Relaxed crystal structures

SrMo2O6 (Pmma), relaxed in r2SCAN:
{"group": "Pmma", "cell": {"a": 9.15, "b": 5.533, "c": 5.428}, "sites": [["Sr", "2e", 0.25, 0, 0.1046], ["Mo", "4j", 0.0806, 0.5, 0.7466], ["O", "4g", 0, 0.2816, 0], ["O", "4h", 0, 0.2863, 0.5], ["O", "4k", 0.25, 0.2854, 0.7569]]}

SrMo2O6 (Pnma), relaxed in r2SCAN:
{"group": "Pnma", "cell": {"a": 11.003, "b": 7.554, "c": 5.6}, "sites": [["Sr", "4c", 0.051, 0.25, 0.5424], ["Mo", "8d", 0.1389, 0.9989, 0.0532], ["O", "8d", 0.9803, 0.0332, 0.221], ["O", "8d", 0.2275, 0.0384, 0.34], ["O", "4c", 0.1419, 0.25, 0.9834], ["O", "4c", 0.1315, 0.75, 0.1224]]}

SrMo2O6 (P4/m), relaxed in r2SCAN:
{"group": "P4/m", "cell": {"a": 12.283, "c": 3.852}, "sites": [["Sr", "1a", 0, 0, 0], ["Sr", "4j", 0.1898, 0.6542, 0], ["Mo", "2f", 0, 0.5, 0.5], ["Mo", "4k", 0.0827, 0.208, 0.5], ["Mo", "4k", 0.5723, 0.296, 0.5], ["O", "2e", 0, 0.5, 0], ["O", "4j", 0.085, 0.2033, 0], ["O", "4j", 0.5756, 0.291, 0], ["O", "4k", 0.2753, 0.7715, 0.5], ["O", "4k", 0.3454, -0.0081, 0.5], ["O", "4k", 0.8436, 0.4861, 0.5], ["O", "4k", 0.143, 0.0617, 0.5], ["O", "4k", 0.6417, 0.4324, 0.5]]}

SrMo2O6 (P21/c), relaxed in r2SCAN:
{"group": "P2_1/c", "cell": {"a": 5.687, "b": 11.664, "c": 7.68, "beta": 91.05}, "sites": [["Sr", "4e", 0.8896, 0.1829, 0.5627], ["Mo", "4e", 0.1508, 0.0556, 0.1751], ["Mo", "4e", 0.6064, 0.0541, 0.1832], ["O", "4e", 0.125, 0.1877, 0.2776], ["O", "4e", 0.6402, 0.1864, 0.2826], ["O", "4e", 0.3771, 0.9649, 0.3138], ["O", "4e", 0.8866, 0.9813, 0.3034], ["O", "4e", 0.3788, 0.0933, 0.9929], ["O", "4e", 0.872, 0.0932, 1.0078]]}

SrMo2O6 (P21/m), relaxed in r2SCAN:
{"group": "P2_1/m", "cell": {"a": 4.994, "b": 5.865, "c": 9.229, "beta": 104.86}, "sites": [["Sr", "2e", 0.3757, 0.25, 0.339], ["Mo", "2a", 0, 0, 0], ["Mo", "2e", 0.1048, 0.25, 0.6695], ["O", "2e", 0.2663, 0.25, 0.0714], ["O", "2e", 0.4341, 0.25, 0.6265], ["O", "2e", 0.7429, 0.25, 0.9498], ["O", "2e", 0.8706, 0.25, 0.4882], ["O", "4f", 0.0527, 0.0091, 0.781]]}

SrMo2O6 (P-1), relaxed in r2SCAN:
{"group": "P-1", "cell": {"a": 5.49, "b": 5.157, "c": 34.052, "alpha": 89.07, "beta": 90.39, "gamma": 90.58}, "sites": [["Sr", "2i", 0.9909, 0.8062, 0.1853], ["Sr", "2i", 0.4924, 0.7722, 0.277], ["Sr", "2i", 0.4943, 0.264, 0.366], ["Sr", "2i", 0.9981, 0.2548, 0.4552], ["Mo", "2i", 0.8424, 0.0084, 0.0373], ["Mo", "2i", 0.3424, 0.4857, 0.0371], ["Mo", "2i", 0.6301, 0.9704, 0.1001], ["Mo", "2i", 0.1334, 0.5126, 0.0998], ["Mo", "2i", 0.4548, 0.2855, 0.1882], ["Mo", "2i", 0.9916, 0.2761, 0.2769], ["Mo", "2i", 0.9946, 0.7645, 0.3652], ["Mo", "2i", 0.4982, 0.7546, 0.4562], ["O", "2i", 0.6531, 0.3125, 0.0166], ["O", "2i", 0.1535, 0.1843, 0.0164], ["O", "2i", 0.5522, 0.7873, 0.0521], ["O", "2i", 0.053, 0.7033, 0.0519], ["O", "2i", 0.9186, 0.2015, 0.0867], ["O", "2i", 0.418, 0.2843, 0.0867], ["O", "2i", 0.8344, 0.6992, 0.1202], ["O", "2i", 0.3286, 0.7863, 0.1209], ["O", "2i", 0.6701, 0.1324, 0.1581], ["O", "2i", 0.1854, 0.364, 0.1609], ["O", "2i", 0.5999, 0.5515, 0.2111], ["O", "2i", 0.3448, 1.0509, 0.2219], ["O", "2i", 0.1191, 0.5285, 0.2475], ["O", "2i", 0.8467, 0.0435, 0.2469], ["O", "2i", 0.2258, 0.1296, 0.3056], ["O", "2i", 0.757, 0.4123, 0.3054], ["O", "2i", 0.2291, 0.6256, 0.337], ["O", "2i", 0.7576, 0.909, 0.337], ["O", "2i", 0.1321, 1.0045, 0.3947], ["O", "2i", 0.8595, 0.5176, 0.3946], ["O", "2i", 0.6335, 1.0008, 0.4267], ["O", "2i", 0.3606, 0.5146, 0.4267], ["O", "2i", 0.7347, 0.6093, 0.4844], ["O", "2i", 0.264, 0.894, 0.4844]]}

SrMo2O6 (P4/mmm), relaxed in r2SCAN:
{"group": "P4/mmm", "cell": {"a": 3.871, "c": 7.794}, "sites": [["Sr", "1a", 0, 0, 0], ["Mo", "2h", 0.5, 0.5, 0.2616], ["O", "1c", 0.5, 0.5, 0], ["O", "1d", 0.5, 0.5, 0.5], ["O", "4i", 0, 0.5, 0.2464]]}

SrMo2O6 (Pbcn), relaxed in r2SCAN:
{"group": "Pbcn", "cell": {"a": 15.214, "b": 5.792, "c": 5.305}, "sites": [["Sr", "4c", 0, 0.2411, 0.25], ["Mo", "8d", 0.1692, 0.3243, 0.6701], ["O", "8d", 0.0948, 0.1025, 0.6083], ["O", "8d", 0.1065, 0.4366, 0.9756], ["O", "8d", 0.2408, 0.356, 0.3539]]}

SrMo2O6 (P1), relaxed in r2SCAN:
{"group": "P1", "cell": {"a": 5.571, "b": 5.175, "c": 33.557, "alpha": 90.11, "beta": 91.88, "gamma": 90.68}, "sites": [["Sr", "1a", 0.55, 0.74, 0.198], ["Sr", "1a", 0.084, 0.7035, 0.2871], ["Sr", "1a", 0.1076, 0.2165, 0.3772], ["Sr", "1a", 0.625, 0.2176, 0.467], ["Sr", "1a", 0.6851, 0.2505, 0.826], ["Sr", "1a", 0.1736, 0.2116, 0.7372], ["Sr", "1a", 0.1609, 0.7205, 0.647], ["Sr", "1a", 0.6429, 0.7189, 0.5572], ["Mo", "1a", -0.0974, -0.1699, 0.9088], ["Mo", "1a", 0.3511, -0.1708, 0.9074], ["Mo", "1a", 0.1728, 0.3148, 0.98], ["Mo", "1a", 0.6163, 0.3365, 0.9745], ["Mo", "1a", 0.4465, -0.1624, 0.049], ["Mo", "1a", 0.8864, -0.1833, 0.0437], ["Mo", "1a", 0.715, 0.3231, 0.1174], ["Mo", "1a", 0.1632, 0.3479, 0.1128], ["Mo", "1a", 0.0221, 0.2115, 0.1953], ["Mo", "1a", 0.5899, 0.2106, 0.2876], ["Mo", "1a", 0.6066, 0.7167, 0.376], ["Mo", "1a", 0.1251, 0.7176, 0.4681], ["Mo", "1a", 0.158, 0.7175, 0.8292], ["Mo", "1a", 0.6784, 0.7178, 0.7362], ["Mo", "1a", 0.6605, 0.2206, 0.6481], ["Mo", "1a", 0.1425, 0.2189, 0.5559], ["O", "1a", 0.1084, 0.026, 0.8687], ["O", "1a", 0.6205, 0.0074, 0.8843], ["O", "1a", 0.1363, 0.6073, 0.9386], ["O", "1a", 0.6263, 0.6197, 0.9357], ["O", "1a", 0.8961, 0.1336, 0.9481], ["O", "1a", 0.3773, 0.1057, 0.9456], ["O", "1a", 0.8949, 0.5227, 1.0058], ["O", "1a", 0.4083, 0.5424, 1.0096], ["O", "1a", 0.1674, 0.0225, 0.018], ["O", "1a", 0.6551, 0.043, 0.0138], ["O", "1a", 0.1627, 0.6336, 0.075], ["O", "1a", 0.6807, 0.6089, 0.0788], ["O", "1a", -0.0741, 0.1099, 0.0852], ["O", "1a", 0.4375, 0.1229, 0.0878], ["O", "1a", -0.05, 0.5235, 0.1552], ["O", "1a", 0.4357, 0.5077, 0.1396], ["O", "1a", 0.2203, 0.0654, 0.1618], ["O", "1a", 0.7122, 0.1312, 0.167], ["O", "1a", 0.192, 0.4399, 0.2242], ["O", "1a", 0.9429, 0.9682, 0.2295], ["O", "1a", 0.713, 0.4398, 0.2542], ["O", "1a", 0.4427, 0.9584, 0.2609], ["O", "1a", 0.8326, 0.0784, 0.3162], ["O", "1a", 0.3695, 0.3629, 0.3162], ["O", "1a", 0.8346, 0.5757, 0.3474], ["O", "1a", 0.368, 0.8603, 0.3479], ["O", "1a", 0.7485, 0.9589, 0.406], ["O", "1a", 0.4777, 0.4737, 0.4058], ["O", "1a", 0.2549, 0.9591, 0.4381], ["O", "1a", 0.9837, 0.4753, 0.4381], ["O", "1a", 0.3638, 0.5748, 0.4964], ["O", "1a", 0.8977, 0.8611, 0.4964], ["O", "1a", 0.8738, 0.6229, 0.8607], ["O", "1a", 0.3878, 0.5645, 0.8596], ["O", "1a", 0.0517, 0.4798, 0.7945], ["O", "1a", 0.3077, -0.0525, 0.7995], ["O", "1a", 0.542, 0.4676, 0.7633], ["O", "1a", 0.8143, 0.9502, 0.7692], ["O", "1a", 0.446, 0.8685, 0.7076], ["O", "1a", 0.9091, 0.5832, 0.7076], ["O", "1a", 0.4327, 0.365, 0.6761], ["O", "1a", 0.8999, 0.0802, 0.6766], ["O", "1a", 0.5197, 0.9772, 0.6181], ["O", "1a", 0.7906, 0.4617, 0.618], ["O", "1a", 0.0131, 0.9773, 0.5858], ["O", "1a", 0.284, 0.4615, 0.5858], ["O", "1a", 0.904, 0.3616, 0.5275], ["O", "1a", 0.3698, 0.0752, 0.5275]]}

SrMo2O6 (R-3), relaxed in r2SCAN:
{"group": "R-3", "cell": {"a": 13.271, "c": 8.123}, "sites": [["Sr", "9d", 0.5, 0, 0.5], ["Mo", "18f", 0.0773, 0.2839, 0.4224], ["O", "18f", 0.1147, 0.2284, 0.2248], ["O", "18f", 0.9155, 0.1365, 0.4304], ["O", "18f", 0.3165, 0.3342, 0.0317]]}

SrMo2O6 (C2/m), relaxed in r2SCAN:
{"group": "C2/m", "cell": {"a": 5.006, "b": 8.965, "c": 5.629, "beta": 95.34}, "sites": [["Sr", "2a", 0, 0, 0], ["Mo", "4h", 0, 0.3589, 0.5], ["O", "4i", 0.365, 0, 0.7246], ["O", "8j", 0.1901, 0.1863, 0.3092]]}

SrMo2O6 (P-1), no spin, relaxed in r2SCAN:
{"group": "P-1", "cell": {"a": 5.482, "b": 5.188, "c": 17.354, "alpha": 88.42, "beta": 81.32, "gamma": 90.73}, "sites": [["Sr", "2i", 0.1329, 0.7973, 0.2311], ["Sr", "2i", 0.5437, 0.7575, 0.4123], ["Mo", "2i", 0.8608, 0.97, 0.0614], ["Mo", "2i", 0.3634, 0.5188, 0.0612], ["Mo", "2i", 0.5964, 0.2774, 0.2363], ["Mo", "2i", 0.0425, 0.2605, 0.412], ["O", "2i", 0.1645, 0.2047, 0.0362], ["O", "2i", 0.6639, 0.2901, 0.0361], ["O", "2i", 0.0461, 0.699, 0.1009], ["O", "2i", 0.5398, 0.7895, 0.1021], ["O", "2i", 0.8414, 0.1268, 0.1765], ["O", "2i", 0.356, 0.3649, 0.1821], ["O", "2i", 0.7198, 0.5384, 0.2824], ["O", "2i", 0.4501, 0.0396, 0.3025], ["O", "2i", 0.2004, 0.5145, 0.3539], ["O", "2i", 0.9272, 0.0312, 0.3526], ["O", "2i", 0.2487, 0.1128, 0.4689], ["O", "2i", 0.7796, 0.3938, 0.4684]]}
